Relaxed structures from a DFT study of HBr adsorbed on Si-terminated C49-TiSi2(021) (axes a < c < b)

They can include metastable forms and reference structures, such as a clean host or a free molecule. Learned potentials proposed many of the starting structures, and made any amorphous part.

A slab (BrHSi60Ti30), relaxed in rev-vdW-DF2 with the first 50 atoms held:
92
Lattice="11.7086 0 0 -1.6479 11.592 0 0 0 25" pbc="T T F"
Si 1.822 2.099 6
Si 10.859 4.418 6
Si 8.188 6.736 6
Si 5.517 9.055 6
Si 2.845 11.373 6
Si 8.806 2.053 6.371
Si 6.135 4.371 6.371
Si 3.464 6.689 6.371
Si 0.793 9.008 6.371
Si 9.83 11.326 6.371
Ti 7.108 0.096 7.026
Ti 4.437 2.414 7.026
Ti 1.766 4.732 7.026
Ti -0.906 7.051 7.026
Ti 8.132 9.369 7.026
Ti 11.299 2.226 7.299
Ti 8.627 4.544 7.299
Ti 5.956 6.863 7.299
Ti 3.285 9.181 7.299
Ti 0.614 11.499 7.299
Si 9.6 0.269 7.954
Si 6.929 2.587 7.954
Si 4.258 4.906 7.954
Si 1.586 7.224 7.954
Si -1.085 9.543 7.954
Si 4.876 0.222 8.325
Si 2.205 2.541 8.325
Si -0.466 4.859 8.325
Si 8.571 7.177 8.325
Si 5.9 9.496 8.325
Si 0.732 0.844 9.162
Si 9.77 3.162 9.162
Si 7.098 5.481 9.162
Si 4.427 7.799 9.162
Si 1.756 10.117 9.162
Si 7.717 0.797 9.533
Si 5.045 3.115 9.533
Si 2.374 5.434 9.533
Si -0.297 7.752 9.533
Si 8.74 10.07 9.533
Ti 3.347 1.158 10.188
Ti 0.676 3.477 10.188
Ti 9.713 5.795 10.188
Ti 7.042 8.114 10.188
Ti 4.371 10.432 10.188
Ti 10.209 0.97 10.46
Ti 7.538 3.289 10.46
Ti 4.866 5.607 10.46
Ti 2.195 7.926 10.46
Ti -0.476 10.244 10.46
Si 5.845 1.337 11.136
Si 3.173 3.656 11.137
Si 0.501 5.975 11.136
Si 9.539 8.293 11.136
Si 6.868 10.611 11.136
Si 1.146 1.32 11.512
Si 10.186 3.641 11.515
Si 7.515 5.96 11.516
Si 4.843 8.279 11.516
Si 2.171 10.597 11.515
Si 8.714 1.947 12.326
Si 6.045 4.265 12.325
Si 3.372 6.585 12.325
Si 0.701 8.901 12.326
Si 9.736 11.218 12.32
Si 3.925 1.822 12.818
Si 1.252 4.142 12.818
Si 10.291 6.461 12.815
Si 7.62 8.78 12.812
Si 4.948 11.098 12.815
Ti 11.248 2.166 13.33
Ti 8.579 4.488 13.337
Ti 5.908 6.808 13.336
Ti 3.236 9.126 13.337
Ti 0.562 11.441 13.329
Ti 6.459 2.048 13.617
Ti 3.793 4.37 13.608
Ti 1.119 6.683 13.617
Ti 10.155 9.007 13.619
Ti 7.488 11.322 13.619
Si 4.793 0.122 14.367
Si 2.119 2.441 14.356
Si -0.553 4.763 14.367
Si 8.486 7.084 14.366
Si 5.82 9.398 14.366
Si 8.889 2.143 14.643
Si 6.216 4.463 14.642
Si 3.544 6.782 14.642
Si 0.87 9.102 14.643
Si 9.911 11.419 14.646
H 1.603 1.809 16.497
Br 0.986 1.078 17.629

A slab (BrHSi60Ti30), relaxed in rev-vdW-DF2 with the first 50 atoms held:
92
Lattice="11.7086 0 0 -1.6479 11.592 0 0 0 25" pbc="T T F"
Si 1.822 2.099 6
Si 10.859 4.418 6
Si 8.188 6.736 6
Si 5.517 9.055 6
Si 2.845 11.373 6
Si 8.806 2.053 6.371
Si 6.135 4.371 6.371
Si 3.464 6.689 6.371
Si 0.793 9.008 6.371
Si 9.83 11.326 6.371
Ti 7.108 0.096 7.026
Ti 4.437 2.414 7.026
Ti 1.766 4.732 7.026
Ti -0.906 7.051 7.026
Ti 8.132 9.369 7.026
Ti 11.299 2.226 7.299
Ti 8.627 4.544 7.299
Ti 5.956 6.863 7.299
Ti 3.285 9.181 7.299
Ti 0.614 11.499 7.299
Si 9.6 0.269 7.954
Si 6.929 2.587 7.954
Si 4.258 4.906 7.954
Si 1.586 7.224 7.954
Si -1.085 9.543 7.954
Si 4.876 0.222 8.325
Si 2.205 2.541 8.325
Si -0.466 4.859 8.325
Si 8.571 7.177 8.325
Si 5.9 9.496 8.325
Si 0.732 0.844 9.162
Si 9.77 3.162 9.162
Si 7.098 5.481 9.162
Si 4.427 7.799 9.162
Si 1.756 10.117 9.162
Si 7.717 0.797 9.533
Si 5.045 3.115 9.533
Si 2.374 5.434 9.533
Si -0.297 7.752 9.533
Si 8.74 10.07 9.533
Ti 3.347 1.158 10.188
Ti 0.676 3.477 10.188
Ti 9.713 5.795 10.188
Ti 7.042 8.114 10.188
Ti 4.371 10.432 10.188
Ti 10.209 0.97 10.46
Ti 7.538 3.289 10.46
Ti 4.866 5.607 10.46
Ti 2.195 7.926 10.46
Ti -0.476 10.244 10.46
Si 5.838 1.345 11.148
Si 0.51 5.969 11.148
Si 9.538 8.291 11.133
Si 6.866 10.61 11.134
Si 3.178 3.662 11.194
Si 1.112 1.281 11.479
Si 10.177 3.643 11.493
Si 7.506 5.952 11.503
Si 4.836 8.269 11.503
Si 2.175 10.588 11.493
Si 8.691 1.938 12.308
Si 6.029 4.267 12.337
Si 3.376 6.569 12.336
Si 0.696 8.877 12.308
Si 9.714 11.193 12.315
Si 10.296 6.467 12.807
Si 7.623 8.783 12.802
Si 4.953 11.104 12.807
Si 3.912 1.827 12.918
Si 1.258 4.13 12.918
Ti 11.187 2.16 13.27
Ti 8.597 4.487 13.3
Ti 5.911 6.811 13.326
Ti 3.232 9.143 13.3
Ti 0.564 11.38 13.271
Ti 6.463 2.062 13.627
Ti 1.132 6.688 13.628
Ti 10.155 9.011 13.615
Ti 7.492 11.322 13.615
Ti 3.808 4.387 13.835
Si 1.891 2.181 14.309
Si 4.823 0.086 14.381
Si -0.594 4.787 14.381
Si 8.489 7.091 14.361
Si 5.825 9.402 14.361
Si 8.888 2.149 14.619
Si 6.307 4.506 14.639
Si 3.573 6.877 14.639
Si 0.877 9.102 14.62
Si 9.955 11.471 14.619
H 1.958 2.271 15.793
Br 3.62 4.145 16.364

A slab (BrHSi60Ti30), relaxed in rev-vdW-DF2 with the first 50 atoms held:
92
Lattice="11.7086 0 0 -1.6479 11.592 0 0 0 25" pbc="T T F"
Si 1.822 2.099 6
Si 10.859 4.418 6
Si 8.188 6.736 6
Si 5.517 9.055 6
Si 2.845 11.373 6
Si 8.806 2.053 6.371
Si 6.135 4.371 6.371
Si 3.464 6.689 6.371
Si 0.793 9.008 6.371
Si 9.83 11.326 6.371
Ti 7.108 0.096 7.026
Ti 4.437 2.414 7.026
Ti 1.766 4.732 7.026
Ti -0.906 7.051 7.026
Ti 8.132 9.369 7.026
Ti 11.299 2.226 7.299
Ti 8.627 4.544 7.299
Ti 5.956 6.863 7.299
Ti 3.285 9.181 7.299
Ti 0.614 11.499 7.299
Si 9.6 0.269 7.954
Si 6.929 2.587 7.954
Si 4.258 4.906 7.954
Si 1.586 7.224 7.954
Si -1.085 9.543 7.954
Si 4.876 0.222 8.325
Si 2.205 2.541 8.325
Si -0.466 4.859 8.325
Si 8.571 7.177 8.325
Si 5.9 9.496 8.325
Si 0.732 0.844 9.162
Si 9.77 3.162 9.162
Si 7.098 5.481 9.162
Si 4.427 7.799 9.162
Si 1.756 10.117 9.162
Si 7.717 0.797 9.533
Si 5.045 3.115 9.533
Si 2.374 5.434 9.533
Si -0.297 7.752 9.533
Si 8.74 10.07 9.533
Ti 3.347 1.158 10.188
Ti 0.676 3.477 10.188
Ti 9.713 5.795 10.188
Ti 7.042 8.114 10.188
Ti 4.371 10.432 10.188
Ti 10.209 0.97 10.46
Ti 7.538 3.289 10.46
Ti 4.866 5.607 10.46
Ti 2.195 7.926 10.46
Ti -0.476 10.244 10.46
Si 5.844 1.338 11.136
Si 3.173 3.656 11.136
Si 0.503 5.973 11.136
Si 9.539 8.293 11.137
Si 6.867 10.612 11.136
Si 1.149 1.324 11.516
Si 10.185 3.641 11.515
Si 7.512 5.957 11.512
Si 4.843 8.278 11.515
Si 2.173 10.597 11.516
Si 8.715 1.946 12.326
Si 6.041 4.263 12.32
Si 3.371 6.583 12.326
Si 0.702 8.902 12.326
Si 9.738 11.222 12.325
Si 3.926 1.825 12.812
Si 1.254 4.142 12.815
Si 10.292 6.459 12.817
Si 7.617 8.779 12.818
Si 4.948 11.098 12.815
Ti 11.25 2.17 13.337
Ti 8.576 4.486 13.329
Ti 5.905 6.803 13.329
Ti 3.237 9.125 13.337
Ti 0.566 11.444 13.336
Ti 6.461 2.051 13.618
Ti 3.793 4.367 13.619
Ti 1.117 6.685 13.617
Ti 10.159 9.007 13.609
Ti 7.485 11.32 13.617
Si 4.791 0.129 14.366
Si 2.125 2.443 14.366
Si -0.549 4.76 14.367
Si 8.486 7.077 14.355
Si 5.812 9.399 14.368
Si 8.884 2.147 14.643
Si 6.216 4.463 14.646
Si 3.546 6.779 14.642
Si 0.873 9.1 14.642
Si 9.91 11.419 14.642
H 7.989 6.437 16.493
Br 7.382 5.7 17.629

A slab (BrHSi60Ti30), relaxed in rev-vdW-DF2 with the first 50 atoms held:
92
Lattice="11.7086 0 0 -1.6479 11.592 0 0 0 25" pbc="T T F"
Si 1.822 2.099 6
Si 10.859 4.418 6
Si 8.188 6.736 6
Si 5.517 9.055 6
Si 2.845 11.373 6
Si 8.806 2.053 6.371
Si 6.135 4.371 6.371
Si 3.464 6.689 6.371
Si 0.793 9.008 6.371
Si 9.83 11.326 6.371
Ti 7.108 0.096 7.026
Ti 4.437 2.414 7.026
Ti 1.766 4.732 7.026
Ti -0.906 7.051 7.026
Ti 8.132 9.369 7.026
Ti 11.299 2.226 7.299
Ti 8.627 4.544 7.299
Ti 5.956 6.863 7.299
Ti 3.285 9.181 7.299
Ti 0.614 11.499 7.299
Si 9.6 0.269 7.954
Si 6.929 2.587 7.954
Si 4.258 4.906 7.954
Si 1.586 7.224 7.954
Si -1.085 9.543 7.954
Si 4.876 0.222 8.325
Si 2.205 2.541 8.325
Si -0.466 4.859 8.325
Si 8.571 7.177 8.325
Si 5.9 9.496 8.325
Si 0.732 0.844 9.162
Si 9.77 3.162 9.162
Si 7.098 5.481 9.162
Si 4.427 7.799 9.162
Si 1.756 10.117 9.162
Si 7.717 0.797 9.533
Si 5.045 3.115 9.533
Si 2.374 5.434 9.533
Si -0.297 7.752 9.533
Si 8.74 10.07 9.533
Ti 3.347 1.158 10.188
Ti 0.676 3.477 10.188
Ti 9.713 5.795 10.188
Ti 7.042 8.114 10.188
Ti 4.371 10.432 10.188
Ti 10.209 0.97 10.46
Ti 7.538 3.289 10.46
Ti 4.866 5.607 10.46
Ti 2.195 7.926 10.46
Ti -0.476 10.244 10.46
Si 5.854 1.33 11.15
Si 3.172 3.654 11.134
Si 0.5 5.973 11.134
Si 9.531 8.301 11.149
Si 6.873 10.617 11.195
Si 1.14 1.315 11.503
Si 10.179 3.632 11.502
Si 7.519 5.95 11.492
Si 4.806 8.235 11.479
Si 2.162 10.599 11.492
Si 8.719 1.931 12.338
Si 6.039 4.238 12.307
Si 3.348 6.556 12.317
Si 0.675 8.894 12.308
Si 9.722 11.223 12.337
Si 3.932 1.831 12.806
Si 1.258 4.147 12.805
Si 10.297 6.469 12.805
Si 7.602 8.783 12.923
Si 4.955 11.081 12.923
Ti 11.255 2.175 13.326
Ti 8.575 4.508 13.298
Ti 5.91 6.739 13.266
Ti 3.17 9.118 13.268
Ti 0.584 11.443 13.298
Ti 6.475 2.05 13.628
Ti 3.791 4.376 13.616
Ti 1.127 6.688 13.615
Ti 10.155 9.016 13.628
Ti 7.503 11.345 13.848
Si 5.575 9.119 14.316
Si 4.746 0.151 14.38
Si 2.126 2.453 14.361
Si -0.542 4.769 14.361
Si 8.519 7.038 14.38
Si 8.916 2.247 14.638
Si 6.222 4.463 14.618
Si 3.596 6.842 14.62
Si 0.871 9.107 14.619
Si 10.005 11.461 14.638
H 5.677 9.215 15.798
Br 7.284 11.13 16.373

A slab (BrHSi60Ti30), relaxed in rev-vdW-DF2 with the first 50 atoms held:
92
Lattice="11.7086 0 0 -1.6479 11.592 0 0 0 25" pbc="T T F"
Si 1.822 2.099 6
Si 10.859 4.418 6
Si 8.188 6.736 6
Si 5.517 9.055 6
Si 2.845 11.373 6
Si 8.806 2.053 6.371
Si 6.135 4.371 6.371
Si 3.464 6.689 6.371
Si 0.793 9.008 6.371
Si 9.83 11.326 6.371
Ti 7.108 0.096 7.026
Ti 4.437 2.414 7.026
Ti 1.766 4.732 7.026
Ti -0.906 7.051 7.026
Ti 8.132 9.369 7.026
Ti 11.299 2.226 7.299
Ti 8.627 4.544 7.299
Ti 5.956 6.863 7.299
Ti 3.285 9.181 7.299
Ti 0.614 11.499 7.299
Si 9.6 0.269 7.954
Si 6.929 2.587 7.954
Si 4.258 4.906 7.954
Si 1.586 7.224 7.954
Si -1.085 9.543 7.954
Si 4.876 0.222 8.325
Si 2.205 2.541 8.325
Si -0.466 4.859 8.325
Si 8.571 7.177 8.325
Si 5.9 9.496 8.325
Si 0.732 0.844 9.162
Si 9.77 3.162 9.162
Si 7.098 5.481 9.162
Si 4.427 7.799 9.162
Si 1.756 10.117 9.162
Si 7.717 0.797 9.533
Si 5.045 3.115 9.533
Si 2.374 5.434 9.533
Si -0.297 7.752 9.533
Si 8.74 10.07 9.533
Ti 3.347 1.158 10.188
Ti 0.676 3.477 10.188
Ti 9.713 5.795 10.188
Ti 7.042 8.114 10.188
Ti 4.371 10.432 10.188
Ti 10.209 0.97 10.46
Ti 7.538 3.289 10.46
Ti 4.866 5.607 10.46
Ti 2.195 7.926 10.46
Ti -0.476 10.244 10.46
Si 5.844 1.338 11.136
Si 3.173 3.656 11.136
Si 0.503 5.973 11.136
Si 9.539 8.293 11.137
Si 6.867 10.612 11.136
Si 1.149 1.324 11.516
Si 10.185 3.642 11.515
Si 7.512 5.957 11.512
Si 4.843 8.278 11.515
Si 2.173 10.597 11.516
Si 8.715 1.946 12.326
Si 6.042 4.263 12.321
Si 3.371 6.584 12.326
Si 0.702 8.902 12.325
Si 9.738 11.222 12.325
Si 3.925 1.825 12.812
Si 1.254 4.142 12.815
Si 10.291 6.459 12.818
Si 7.618 8.779 12.818
Si 4.948 11.098 12.815
Ti 11.25 2.17 13.337
Ti 8.575 4.486 13.329
Ti 5.906 6.803 13.33
Ti 3.237 9.125 13.337
Ti 0.566 11.444 13.336
Ti 6.461 2.051 13.618
Ti 3.793 4.367 13.619
Ti 1.117 6.685 13.617
Ti 10.159 9.007 13.609
Ti 7.484 11.32 13.617
Si 4.791 0.129 14.366
Si 2.125 2.443 14.366
Si -0.55 4.759 14.367
Si 8.485 7.078 14.356
Si 5.813 9.399 14.368
Si 8.884 2.146 14.643
Si 6.216 4.463 14.646
Si 3.546 6.779 14.643
Si 0.873 9.1 14.642
Si 9.91 11.419 14.642
H 7.963 6.459 16.501
Br 7.343 5.735 17.636
